Relaxed crystal structures

Cs3PdH3 (P4/mmm), relaxed in r2SCAN:
{"group": "P4/mmm", "cell": {"a": 5.679, "c": 6.27}, "sites": [["Cs", "2f", 0, 0.5, 0], ["Cs", "1b", 0, 0, 0.5], ["Pd", "1d", 0.5, 0.5, 0.5], ["H", "1a", 0, 0, 0], ["H", "2h", 0.5, 0.5, 0.2342]]}

Cs3PdH5 (P4/mbm), relaxed in r2SCAN:
{"group": "P4/mbm", "cell": {"a": 8.147, "c": 6.313}, "sites": [["Cs", "2a", 0, 0, 0], ["Cs", "4h", 0.1842, 0.6842, 0.5], ["Pd", "2d", 0, 0.5, 0], ["H", "2b", 0, 0, 0.5], ["H", "8k", 0.3976, 0.8976, 0.1827]]}

Cs2PdH2 (I4/mmm), relaxed in r2SCAN:
{"group": "I4/mmm", "cell": {"a": 4.497, "c": 13.358}, "sites": [["Cs", "4e", 0, 0, 0.362], ["Pd", "2a", 0, 0, 0], ["H", "4e", 0, 0, 0.1264]]}

CsPdH (Cmcm), relaxed in r2SCAN:
{"group": "Cmcm", "cell": {"a": 6.133, "b": 9.455, "c": 5.5}, "sites": [["Cs", "4c", 0, 0.672, 0.25], ["Pd", "4a", 0, 0, 0], ["H", "4c", 0, 0.1115, 0.25]]}

Cs3RhH4 (I4/mmm), relaxed in r2SCAN:
{"group": "I4/mmm", "cell": {"a": 6.739, "c": 7.647}, "sites": [["Cs", "2b", 0, 0, 0.5], ["Cs", "4d", 0, 0.5, 0.25], ["Rh", "2a", 0, 0, 0], ["H", "8h", 0.178, 0.178, 0]]}

CsK2Pd2H3 (I4/mmm), relaxed in r2SCAN:
{"group": "I4/mmm", "cell": {"a": 4.334, "c": 19.075}, "sites": [["Cs", "2b", 0, 0, 0.5], ["K", "4e", 0, 0, 0.3221], ["Pd", "4e", 0, 0, 0.0929], ["H", "2a", 0, 0, 0], ["H", "4e", 0, 0, 0.1793]]}

CsNaPdH2 (Cmcm), relaxed in r2SCAN:
{"group": "Cmcm", "cell": {"a": 3.846, "b": 13.833, "c": 7.871}, "sites": [["Cs", "4c", 0, 0.3254, 0.25], ["Na", "4c", 0, 0.574, 0.25], ["Pd", "4a", 0, 0, 0], ["H", "8f", 0, 0.1183, 0.0527]]}

Cs3NaPd2H4 (Cmcm), relaxed in r2SCAN:
{"group": "Cmcm", "cell": {"a": 4.135, "b": 14.262, "c": 16.292}, "sites": [["Cs", "4c", 0, 0.2611, 0.25], ["Cs", "8f", 0, 0.626, 0.0273], ["Na", "4c", 0, 0.503, 0.25], ["Pd", "8f", 0, 0.9336, 0.1359], ["H", "8f", 0, 0.0488, 0.1564], ["H", "8f", 0, 0.8172, 0.114]]}

Cs2RhTlH6 (Fm-3m), relaxed in r2SCAN:
{"group": "Fm-3m", "cell": {"a": 8.765}, "sites": [["Cs", "8c", 0.25, 0.25, 0.25], ["Tl", "4b", 0.5, 0.5, 0.5], ["Rh", "4a", 0, 0, 0], ["H", "24e", 0.1924, 0, 0]]}

CsKPdH2 (Pnma), relaxed in r2SCAN:
{"group": "Pnma", "cell": {"a": 8.701, "b": 5.086, "c": 11.5}, "sites": [["Cs", "4c", 0.0381, 0.25, 0.186], ["K", "4c", 0.3491, 0.25, 0.9282], ["Pd", "4c", 0.2115, 0.25, 0.6073], ["H", "4c", 0.1561, 0.25, 0.7463], ["H", "4c", 0.2548, 0.25, 0.4654]]}

CsK3Pd2H4 (P4/mmm), relaxed in r2SCAN:
{"group": "P4/mmm", "cell": {"a": 4.211, "c": 25.408}, "sites": [["Pd", "1a", 0, 0, 0], ["Pd", "2h", 0.5, 0.5, 0.2606], ["Pd", "1b", 0, 0, 0.5], ["Cs", "2h", 0.5, 0.5, 0.0738], ["K", "2g", 0, 0, 0.194], ["K", "2g", 0, 0, 0.325], ["K", "2h", 0.5, 0.5, 0.4354], ["H", "2g", 0, 0, 0.0668], ["H", "2h", 0.5, 0.5, 0.1945], ["H", "2h", 0.5, 0.5, 0.3272], ["H", "2g", 0, 0, 0.4336]]}
